Relaxed surfaces of BiMgLi (Cmmm)

Miller indices refer to the conventional cell with roughly a = 8.8 Å, b = 8.8 Å, c = 4.6 Å. A slab's termination, or an adsorbate's site, needn't be the most stable one. Unless it was free, the lattice is the bulk crystal's, which may come from another functional.

A (310) slab (10 Bi, 10 Li and 10 Mg atoms), relaxed in r2SCAN with the first 13 atoms held:
30
Lattice="4.6908 0 0 0 13.9245 0 0 0 29.0132" pbc="T T F"
Bi 0 8.361 11.887
Li 0 11.06 12.783
Mg 2.345 3.318 13.096
Bi 2.345 12.542 13.275
Mg 2.345 7.841 13.454
Li 0 0.099 13.767
Bi 0 2.798 14.663
Li 0 5.496 15.559
Mg 2.345 11.679 15.873
Bi 2.345 6.978 16.051
Mg 2.345 2.277 16.23
Li 0 8.46 16.543
Bi 0 11.159 17.44
Li 0 12.426 8.206
Bi 2.345 10.9 8.528
Li 0 9.616 9.216
Mg 2.345 2.436 9.503
Bi 0 0.895 9.731
Li 0 6.147 10.292
Mg 2.345 13.162 10.336
Bi 2.345 4.926 10.847
Li 0 3.377 11.114
Mg 2.345 10.117 11.248
Mg 2.345 9.43 17.841
Li 0 2.69 18.449
Mg 2.345 5.825 18.591
Bi 2.345 1.057 18.766
Li 0 13.58 18.841
Bi 0 5.219 20.199
Mg 2.345 3.407 20.281

A (130) slab (10 Bi, 10 Li and 10 Mg atoms), relaxed in r2SCAN with the first 12 atoms held:
30
Lattice="4.6908 0 0 0 13.8823 0 0 0 28.9966" pbc="T T F"
Mg 2.345 1.566 12.364
Li 0 9.225 12.8
Bi 0 0 12.888
Li 0 4.657 12.976
Mg 2.345 12.316 13.412
Bi 2.345 9.721 14.28
Mg 2.345 7.125 15.149
Li 0 0.902 15.585
Bi 0 5.559 15.673
Li 0 10.216 15.761
Mg 2.345 3.993 16.197
Bi 2.345 1.398 17.065
Li 0 10.887 8.88
Bi 2.345 12.321 9.557
Li 0 5.067 10.091
Bi 0 8.084 10.156
Li 0 13.502 10.158
Mg 2.345 9.85 10.699
Bi 2.345 4.143 11.369
Mg 2.345 6.893 11.43
Mg 2.345 12.555 17.54
Mg 2.345 9.469 17.701
Li 0 2.749 18.089
Bi 0 11.225 18.429
Li 0 6.441 18.457
Bi 2.345 7.527 19.689
Mg 2.345 1.924 19.885
Li 0 8.917 20.162
Mg 2.345 4.907 20.482
Bi 0 3.215 21.008

A (021) slab (20 Bi, 20 Li and 20 Mg atoms), relaxed in r2SCAN with the first 26 atoms held:
60
Lattice="7.7888 0 0 -2.101 14.502 0 0 0 30.5155" pbc="T T F"
Bi 2.825 1.927 12.047
Bi 5.669 9.178 12.047
Li -0.53 4.95 13.185
Li 2.314 12.201 13.185
Mg 5.168 1.526 13.652
Mg 3.307 4.254 13.652
Bi 1.765 6.515 13.652
Mg 0.223 8.777 13.652
Mg -1.638 11.505 13.652
Bi 4.609 13.766 13.652
Li 1.217 0.83 14.12
Li 4.061 8.081 14.12
Bi 5.65 3.853 15.258
Bi 0.705 11.104 15.258
Li 2.295 6.877 16.396
Li 5.139 14.128 16.396
Bi 1.746 1.191 16.863
Mg 0.204 3.452 16.863
Mg 6.132 6.181 16.863
Bi 4.59 8.442 16.863
Mg 3.048 10.703 16.863
Mg 1.188 13.432 16.863
Li 4.042 2.756 17.331
Li -0.903 10.007 17.331
Bi 0.686 5.78 18.469
Bi 3.53 13.031 18.469
Li 1.402 0.456 7.224
Bi 3.153 2.534 7.729
Li 4.861 4.943 7.974
Mg 1.68 4.893 8.628
Bi 3.035 7.393 8.656
Bi 5.178 14.135 9.029
Mg 4.352 0.31 9.515
Mg 0.842 2.152 9.701
Li -1.246 11.156 9.901
Bi 6.962 4.607 10.143
Li 4.435 3.29 10.215
Mg 5.23 6.879 10.372
Bi 1.318 12.067 10.462
Mg 2.95 9.532 10.599
Li 1.133 6.673 10.913
Li 3.964 12.828 11.069
Mg -0.88 13.936 11.376
Mg 2.29 8.273 19.14
Li 5.235 9.381 19.446
Li 2.378 1.033 19.603
Mg -1.54 12.676 19.917
Mg 6.07 0.828 20.144
Bi 0.093 10.142 20.054
Li 6.865 4.416 20.3
Bi 4.339 3.099 20.373
Li 2.656 11.053 20.614
Mg 2.67 5.555 20.814
Mg -0.84 7.397 21.001
Bi 4.021 8.073 21.486
Bi 0.477 0.314 21.859
Mg 1.831 2.813 21.888
Li 6.44 2.763 22.541
Bi 0.358 5.172 22.787
Li 2.109 7.25 23.292

A (110) slab (12 Bi, 12 Li and 12 Mg atoms), relaxed in r2SCAN with the first 20 atoms held:
36
Lattice="4.6908 0 0 0 12.4356 0 0 0 33.1133" pbc="T T F"
Bi 0 0 12.278
Bi 0 6.218 12.278
Mg 2.345 5.052 13.448
Mg 2.345 11.27 13.448
Li 0 2.015 14.285
Li 0 8.232 14.285
Bi 2.345 3.121 15.387
Bi 2.345 9.338 15.387
Li 0 4.227 16.489
Li 0 10.445 16.489
Mg 2.345 1.189 17.326
Mg 2.345 7.407 17.326
Bi 0 0.024 18.496
Bi 0 6.241 18.496
Mg 2.345 5.076 19.666
Mg 2.345 11.294 19.666
Li 0 2.038 20.503
Li 0 8.256 20.503
Bi 2.345 3.144 21.605
Bi 2.345 9.362 21.605
Bi 2.345 8.954 9.565
Li 0 1.48 9.73
Bi 2.345 3.136 9.683
Li 0 7.717 9.806
Mg 2.345 5.952 10.175
Li 0 10.364 10.388
Li 0 3.883 10.915
Mg 2.345 1.88 12.29
Mg 2.345 8.211 12.349
Li 0 10.869 22.201
Li 0 4.242 22.908
Mg 2.345 6.14 22.893
Mg 2.345 0.957 23.464
Bi 0 7.121 24
Mg 2.345 10.43 24.24
Bi 0 12.248 24.785
